Relaxed structures: P-62m TaN(10-10) on Cm ScAl3N4(010) [wurtzite (11-20)]

4 cells of TaN(10-10) on 1 of ScAl3N4(010), with [0001] along [001]; the film is strained by −2.6% and −3.8% in the plane and +2.3% along its normal. The learned potential PET-MAD placed the film on the substrate, for up to three pairs of terminations. DFT then relaxed up to 6 Å on each side of the interface, with the rest of the substrate held and the rest of the film rigid, and the same atoms of each slab alone.

The strained slab of P-62m TaN(10-10) alone (36 N and 36 Ta atoms), relaxed in r2SCAN+rVV10:
72
Lattice="5.592 0 0 0.0003 10.1111 0 0 0 25.6" pbc="T T F"
N 0.946 0.36 6.849
N 3.742 0.359 6.849
Ta 0.946 2.273 6.771
Ta 3.743 2.273 6.771
N 0.946 5.431 6.845
N 3.742 5.431 6.845
Ta 0.946 7.345 6.771
Ta 3.742 7.345 6.771
Ta 2.344 4.884 8.248
Ta 5.14 4.884 8.248
Ta 2.344 9.935 8.26
Ta 5.14 9.935 8.26
N 0.946 3.272 8.523
N 3.742 3.272 8.523
N 0.946 8.327 8.532
N 3.742 8.327 8.532
N 0.946 0.767 9.596
N 3.742 0.767 9.596
N 0.946 5.82 9.592
N 3.742 5.82 9.592
Ta 2.344 2.324 9.837
Ta 5.14 2.324 9.837
Ta 2.344 7.375 9.84
Ta 5.14 7.375 9.84
N 0.946 2.855 11.364
N 3.742 2.855 11.364
Ta 0.946 4.867 11.378
Ta 3.742 4.867 11.378
N 0.946 7.909 11.367
N 3.742 7.909 11.367
Ta 0.946 9.922 11.378
Ta 3.742 9.922 11.378
Ta 2.344 2.337 12.892
Ta 5.14 2.337 12.892
Ta 2.344 7.392 12.892
Ta 5.14 7.392 12.892
N 0.946 0.77 13.178
N 3.742 0.77 13.178
N 0.946 5.826 13.178
N 3.742 5.826 13.178
N 0.946 3.298 14.161
N 3.742 3.298 14.161
N 0.946 8.354 14.161
N 3.742 8.354 14.161
Ta 2.344 4.856 14.452
Ta 5.14 4.856 14.452
Ta 2.344 9.911 14.452
Ta 5.14 9.911 14.452
N 0.946 0.317 15.995
N 3.742 0.317 15.995
Ta 0.947 2.334 15.952
Ta 3.743 2.334 15.952
N 0.946 5.372 15.995
N 3.742 5.372 15.995
Ta 0.947 7.39 15.952
Ta 3.743 7.39 15.952
Ta 2.347 4.784 17.507
Ta 5.143 4.784 17.507
Ta 2.347 9.84 17.507
Ta 5.143 9.84 17.507
N 0.947 3.21 17.842
N 3.743 3.21 17.842
N 0.947 8.266 17.842
N 3.743 8.266 17.842
N 0.949 0.622 18.838
N 3.744 0.622 18.838
N 0.949 5.678 18.838
N 3.745 5.678 18.838
Ta 2.343 2.095 18.88
Ta 5.139 2.095 18.88
Ta 2.344 7.15 18.88
Ta 5.14 7.15 18.88

The interface (36 Al, 84 N, 12 Sc and 36 Ta atoms), relaxed in r2SCAN+rVV10:
168
Lattice="5.592 0 0 0.0003 10.1111 0 0 0 46.08" pbc="T T F"
Sc 2.716 4.989 7.06
N 4.553 9.406 7.141
N 4.642 4.471 7.343
N 2.858 1.934 7.426
N 2.779 6.927 7.421
Al 3.014 0.13 7.51
Al 4.407 7.66 7.545
Al 4.484 2.709 7.637
Sc 0.026 10.06 8.736
N 1.727 4.414 8.754
Al 5.574 5.096 8.833
N 0.006 2.033 8.931
Al 1.829 2.548 8.881
N 0.002 7.06 8.888
Al 1.869 7.601 8.876
N 2.005 9.515 8.874
Sc 2.772 5.04 10.412
N 4.581 9.48 10.412
Al 2.841 0.035 10.48
N 2.82 2.008 10.485
Al 4.686 2.615 10.522
N 4.776 4.523 10.477
N 2.784 7.117 10.5
Al 4.636 7.603 10.506
N 0.002 2.079 12.066
Al 1.863 2.544 12.066
N 1.758 4.414 12.066
Al 0.037 5.108 12.066
N 0.039 7.068 12.066
Al 1.907 7.681 12.066
N 1.998 9.583 12.066
Sc 0.002 10.11 12.066
Al 2.833 0.052 13.667
N 2.835 2.012 13.667
Al 4.702 2.625 13.667
N 4.794 4.527 13.667
Sc 2.797 5.054 13.667
N 2.798 7.134 13.667
Al 4.659 7.6 13.667
N 4.554 9.47 13.667
N 0.002 2.079 15.268
Al 1.863 2.544 15.268
N 1.758 4.414 15.268
Al 0.037 5.108 15.268
N 0.039 7.068 15.268
Al 1.907 7.681 15.268
N 1.998 9.583 15.268
Sc 0.002 10.11 15.268
Al 2.833 0.052 16.868
N 2.835 2.012 16.868
Al 4.702 2.625 16.868
N 4.794 4.527 16.868
Sc 2.797 5.054 16.868
N 2.798 7.134 16.868
Al 4.659 7.6 16.868
N 4.554 9.47 16.868
N 0.002 2.079 18.469
Al 1.863 2.544 18.469
N 1.758 4.414 18.469
Al 0.037 5.108 18.469
N 0.039 7.068 18.469
Al 1.907 7.681 18.469
N 1.998 9.583 18.469
Sc 0.002 10.11 18.469
Al 2.862 0.073 19.983
N 2.837 2.035 20.02
N 2.816 7.087 20.012
Al 4.712 2.59 20.098
N 4.794 4.501 20.092
Sc 2.794 5.024 20.106
Al 4.646 7.631 20.084
N 4.603 9.524 20.174
N 1.944 9.502 21.417
Al 1.836 2.605 21.575
Al 1.885 7.606 21.572
N 0.033 2.021 21.738
N 1.708 4.464 21.73
Al 5.555 5.116 21.712
N 5.589 7.076 21.713
Sc 0.031 10 21.929
Al 2.811 0.145 22.837
N 2.956 1.993 22.944
N 2.711 7.046 23.15
Al 4.682 2.693 23.286
N 4.61 4.598 23.329
Al 4.588 7.397 23.346
Sc 2.551 4.964 23.519
N 4.223 9.281 23.522
N 1.494 10.033 24.117
Al 2.384 8.344 24.447
Al 1.974 1.943 24.512
N 1.318 3.745 24.732
Al 5.478 4.948 25.024
Sc 5.312 0.013 25.098
N 4.838 2.022 25.126
N 5.262 6.91 25.16
Ta 3.79 2.627 26.746
Ta 1.021 2.707 26.743
N 5.153 4.283 26.839
Ta 1.031 7.631 26.78
Ta 3.829 7.64 26.777
N 2.442 9.183 27.036
N 5.221 9.19 26.987
N 2.463 4.162 27.1
N 5.209 1.605 27.945
N 2.41 1.595 27.968
N 2.432 6.636 27.975
N 5.221 6.636 28.002
Ta 3.813 0.036 28.306
Ta 1.033 0.051 28.279
Ta 1.033 5.093 28.316
Ta 3.817 5.099 28.334
Ta 2.421 2.545 29.783
Ta 5.21 2.534 29.776
N 5.223 4.549 29.815
N 2.418 4.556 29.841
Ta 2.426 7.611 29.793
Ta 5.221 7.606 29.796
N 2.424 9.624 29.818
N 5.222 9.625 29.804
Ta 1.025 0.031 31.338
Ta 3.823 0.033 31.338
Ta 1.023 5.084 31.346
Ta 3.824 5.083 31.345
N 2.422 1.589 31.6
N 5.22 1.588 31.6
N 2.425 6.645 31.602
N 5.219 6.645 31.604
N 2.423 4.115 32.6
N 5.219 4.115 32.6
N 2.424 9.171 32.6
N 5.22 9.171 32.6
Ta 1.026 2.55 32.885
Ta 3.821 2.55 32.885
Ta 1.026 7.605 32.885
Ta 3.822 7.605 32.885
Ta 2.424 0.015 34.399
Ta 5.221 0.015 34.399
N 2.423 2.016 34.412
N 5.219 2.016 34.412
Ta 2.425 5.071 34.399
Ta 5.221 5.071 34.399
N 2.423 7.071 34.412
N 5.219 7.071 34.412
Ta 1.026 2.567 35.932
Ta 3.822 2.567 35.932
Ta 1.026 7.623 35.932
Ta 3.822 7.623 35.932
N 2.423 4.137 36.19
N 5.22 4.137 36.19
N 2.424 9.193 36.19
N 5.22 9.193 36.19
N 2.425 1.625 37.278
N 5.221 1.625 37.278
N 2.425 6.681 37.278
N 5.221 6.681 37.278
Ta 1.027 0.003 37.518
Ta 3.823 0.003 37.518
Ta 1.027 5.059 37.518
Ta 3.823 5.059 37.518
N 2.423 4.447 38.919
N 5.219 4.447 38.919
N 2.423 9.502 38.919
N 5.219 9.502 38.919
Ta 2.432 2.565 39.052
Ta 5.228 2.565 39.052
Ta 2.432 7.62 39.052
Ta 5.228 7.62 39.052

The strained slab of P-62m TaN(10-10) alone (36 N and 36 Ta atoms), relaxed in r2SCAN+rVV10:
72
Lattice="5.592 0 0 0.0003 10.1111 0 0 0 25.6" pbc="T T F"
Ta 1.06 2.671 6.683
Ta 3.856 2.671 6.683
Ta 1.06 7.726 6.683
Ta 3.856 7.726 6.683
N 2.458 4.147 6.834
N 5.254 4.147 6.834
N 2.458 9.202 6.834
N 5.254 9.202 6.834
N 2.458 1.568 7.778
N 5.254 1.568 7.778
N 2.458 6.624 7.778
N 5.254 6.624 7.778
Ta 1.06 0.038 8.129
Ta 3.856 0.038 8.129
Ta 1.06 5.093 8.129
Ta 3.856 5.093 8.129
Ta 2.458 2.528 9.616
Ta 5.254 2.528 9.616
N 2.458 4.542 9.645
N 5.254 4.542 9.645
Ta 2.458 7.584 9.616
Ta 5.254 7.584 9.616
N 2.458 9.598 9.645
N 5.254 9.598 9.645
Ta 1.06 0.019 11.166
Ta 3.856 0.019 11.166
Ta 1.06 5.075 11.165
Ta 3.856 5.075 11.165
N 2.458 1.578 11.43
N 5.254 1.578 11.43
N 2.458 6.633 11.43
N 5.254 6.633 11.43
N 2.458 4.105 12.429
N 5.254 4.105 12.429
N 2.458 9.161 12.429
N 5.254 9.161 12.429
Ta 1.06 2.54 12.714
Ta 3.856 2.54 12.714
Ta 1.06 7.595 12.714
Ta 3.856 7.595 12.714
Ta 2.459 0.005 14.228
Ta 5.255 0.005 14.228
N 2.457 2.006 14.241
N 5.253 2.006 14.241
Ta 2.459 5.061 14.228
Ta 5.255 5.061 14.228
N 2.457 7.061 14.241
N 5.253 7.061 14.241
Ta 1.06 2.557 15.762
Ta 3.856 2.557 15.762
Ta 1.06 7.613 15.762
Ta 3.856 7.613 15.762
N 2.458 4.127 16.019
N 5.254 4.127 16.019
N 2.458 9.183 16.019
N 5.254 9.183 16.019
N 2.459 1.616 17.107
N 5.255 1.616 17.107
N 2.459 6.671 17.107
N 5.255 6.671 17.107
Ta 1.061 5.049 17.347
Ta 3.857 5.049 17.347
Ta 1.061 10.105 17.347
Ta 3.857 10.105 17.347
N 2.457 4.437 18.748
N 5.253 4.437 18.748
N 2.457 9.492 18.748
N 5.253 9.492 18.748
Ta 2.466 2.555 18.881
Ta 5.262 2.555 18.881
Ta 2.466 7.61 18.881
Ta 5.262 7.61 18.881

The interface (36 Al, 84 N, 12 Sc and 36 Ta atoms), relaxed in r2SCAN+rVV10:
168
Lattice="5.592 0 0 0.0003 10.1111 0 0 0 46.08" pbc="T T F"
Sc 2.716 4.989 6.952
N 4.553 9.406 7.033
N 4.642 4.471 7.236
N 2.858 1.934 7.318
N 2.779 6.927 7.313
Al 3.014 0.13 7.402
Al 4.407 7.66 7.437
Al 4.484 2.709 7.53
N 1.727 4.414 8.647
Sc 0.026 10.06 8.628
Al 5.574 5.096 8.725
N 0.006 2.033 8.824
Al 1.829 2.548 8.773
N 0.002 7.06 8.781
Al 1.869 7.601 8.769
N 2.005 9.515 8.766
Sc 2.772 5.04 10.305
N 4.581 9.48 10.305
Al 2.841 0.035 10.373
N 2.82 2.008 10.377
Al 4.686 2.615 10.414
N 4.776 4.523 10.37
N 2.784 7.117 10.392
Al 4.636 7.603 10.398
N 0.002 2.079 11.959
Al 1.863 2.544 11.959
N 1.758 4.414 11.959
Al 0.037 5.108 11.959
N 0.039 7.068 11.959
Al 1.907 7.681 11.959
N 1.998 9.583 11.959
Sc 0.002 10.11 11.959
Al 2.833 0.052 13.559
N 2.835 2.012 13.559
Al 4.702 2.625 13.559
N 4.794 4.527 13.559
Sc 2.797 5.054 13.559
N 2.798 7.134 13.559
Al 4.659 7.6 13.559
N 4.554 9.47 13.559
N 0.002 2.079 15.16
Al 1.863 2.544 15.16
N 1.758 4.414 15.16
Al 0.037 5.108 15.16
N 0.039 7.068 15.16
Al 1.907 7.681 15.16
N 1.998 9.583 15.16
Sc 0.002 10.11 15.16
Al 2.833 0.052 16.761
N 2.835 2.012 16.761
Al 4.702 2.625 16.761
N 4.794 4.527 16.761
Sc 2.797 5.054 16.761
N 2.798 7.134 16.761
Al 4.659 7.6 16.761
N 4.554 9.47 16.761
N 0.002 2.079 18.361
Al 1.863 2.544 18.361
N 1.758 4.414 18.361
Al 0.037 5.108 18.361
N 0.039 7.068 18.361
Al 1.907 7.681 18.361
N 1.998 9.583 18.361
Sc 0.002 10.11 18.361
Al 4.693 2.615 19.916
N 4.776 4.524 19.938
N 2.802 7.099 19.933
Al 4.647 7.615 19.923
Al 2.829 0.052 19.99
N 2.822 2.023 19.957
Sc 2.775 5.016 20.027
N 4.56 9.489 19.997
N 5.589 2.006 21.444
Al 1.819 2.512 21.534
Al 5.587 5.154 21.538
N 0.036 7.11 21.467
Al 1.905 7.645 21.513
N 2.008 9.541 21.618
N 1.72 4.4 21.694
Sc 5.58 10.05 21.669
Al 4.642 2.626 22.944
N 4.62 4.496 23.002
N 2.868 1.866 23.071
N 2.86 7.096 23.082
Al 4.686 7.596 23.122
Al 2.845 10.006 23.269
Sc 2.703 5.04 23.358
N 4.626 9.491 23.419
N 0.174 6.734 24.296
N 0.1 2.303 24.371
Al 1.867 2.37 24.51
Al 1.763 7.477 24.536
Al 5.49 4.975 24.639
N 1.965 9.297 25.02
Sc 5.453 0.451 25.111
N 1.875 4.18 25.179
N 1.747 1.817 26.387
N 1.803 6.987 26.439
N 4.371 1.844 26.503
Ta 0.258 3.244 26.642
N 4.359 7.034 26.593
Ta 3.086 3.44 26.706
Ta 3.087 8.596 26.72
Ta 0.24 8.293 26.829
Ta 1.687 0.931 28.189
Ta 4.469 0.918 28.242
N 1.661 3.982 28.176
N 4.504 3.959 28.196
Ta 1.704 6.008 28.171
Ta 4.463 5.978 28.225
N 1.677 9.035 28.258
N 4.476 9.033 28.303
Ta 0.292 3.46 29.727
Ta 3.085 3.461 29.734
Ta 0.289 8.511 29.777
Ta 3.082 8.509 29.786
N 1.684 1.9 30.006
N 4.485 1.909 30.035
N 1.687 6.941 30.017
N 4.481 6.944 30.04
N 1.684 4.423 31.019
N 4.485 4.421 31.019
N 1.685 9.493 31.042
N 4.485 9.491 31.044
Ta 0.289 0.936 31.301
Ta 3.083 0.938 31.295
Ta 0.288 5.975 31.3
Ta 3.083 5.974 31.297
N 1.685 1.458 32.825
N 4.481 1.458 32.825
Ta 1.687 3.457 32.824
Ta 4.483 3.457 32.824
N 1.685 6.514 32.825
N 4.481 6.514 32.825
Ta 1.687 8.512 32.824
Ta 4.483 8.512 32.824
Ta 0.288 0.918 34.357
Ta 3.084 0.918 34.357
Ta 0.288 5.973 34.357
Ta 3.084 5.973 34.357
N 1.686 4.41 34.62
N 4.482 4.41 34.62
N 1.686 9.466 34.62
N 4.482 9.466 34.62
N 1.686 1.879 35.647
N 4.482 1.879 35.647
N 1.687 6.934 35.647
N 4.482 6.934 35.647
Ta 0.288 3.442 35.882
Ta 3.084 3.442 35.882
Ta 0.288 8.497 35.882
Ta 3.084 8.497 35.882
N 1.685 3.972 37.416
N 4.481 3.972 37.416
N 1.686 9.027 37.416
N 4.482 9.027 37.416
Ta 1.687 0.924 37.469
Ta 4.483 0.924 37.469
Ta 1.687 5.979 37.469
Ta 4.483 5.979 37.469
Ta 0.288 3.249 38.828
Ta 3.084 3.249 38.828
Ta 0.288 8.305 38.828
Ta 3.084 8.305 38.828
N 1.688 1.899 39.191
N 4.484 1.899 39.191
N 1.688 6.955 39.191
N 4.484 6.955 39.191

The strained slab of P-62m TaN(10-10) alone (36 N and 36 Ta atoms), relaxed in r2SCAN+rVV10:
72
Lattice="5.592 0 0 0.0003 10.1111 0 0 0 25.92" pbc="T T F"
N 1.697 2.092 6.537
N 4.493 2.092 6.537
N 1.697 7.148 6.537
N 4.493 7.148 6.537
Ta 0.299 3.388 6.969
Ta 3.095 3.388 6.969
Ta 0.299 8.444 6.969
Ta 3.095 8.444 6.969
Ta 1.696 1.01 8.273
Ta 4.492 1.01 8.273
Ta 1.697 6.066 8.273
Ta 4.493 6.066 8.273
N 1.697 4.069 8.424
N 4.493 4.069 8.424
N 1.697 9.125 8.424
N 4.493 9.125 8.424
Ta 0.299 3.512 9.909
Ta 3.095 3.512 9.909
Ta 0.299 8.568 9.909
Ta 3.095 8.568 9.909
N 1.697 1.93 10.127
N 4.493 1.93 10.127
N 1.697 6.986 10.127
N 4.493 6.986 10.127
N 1.697 4.485 11.174
N 4.493 4.485 11.174
N 1.697 9.541 11.174
N 4.493 9.541 11.174
Ta 0.298 0.982 11.428
Ta 3.094 0.982 11.428
Ta 0.299 6.037 11.428
Ta 3.095 6.037 11.428
N 1.696 1.514 12.96
N 4.492 1.514 12.96
Ta 1.698 3.513 12.959
Ta 4.494 3.513 12.959
N 1.696 6.57 12.96
N 4.492 6.57 12.96
Ta 1.698 8.569 12.959
Ta 4.494 8.569 12.959
Ta 0.299 0.974 14.492
Ta 3.095 0.974 14.492
Ta 0.299 6.029 14.492
Ta 3.095 6.029 14.492
N 1.696 4.467 14.755
N 4.492 4.467 14.755
N 1.697 9.522 14.755
N 4.493 9.522 14.755
N 1.697 1.935 15.782
N 4.493 1.935 15.782
N 1.697 6.99 15.782
N 4.493 6.99 15.782
Ta 0.299 3.498 16.017
Ta 3.095 3.498 16.017
Ta 0.299 8.554 16.017
Ta 3.095 8.554 16.017
Ta 1.698 0.98 17.604
Ta 4.494 0.98 17.604
N 1.696 4.028 17.551
N 4.492 4.028 17.551
Ta 1.698 6.036 17.604
Ta 4.494 6.036 17.604
N 1.696 9.084 17.551
N 4.492 9.084 17.551
Ta 0.299 3.306 18.963
Ta 3.095 3.306 18.963
Ta 0.299 8.361 18.963
Ta 3.095 8.361 18.963
N 1.698 1.956 19.326
N 4.494 1.956 19.326
N 1.698 7.011 19.326
N 4.495 7.011 19.326
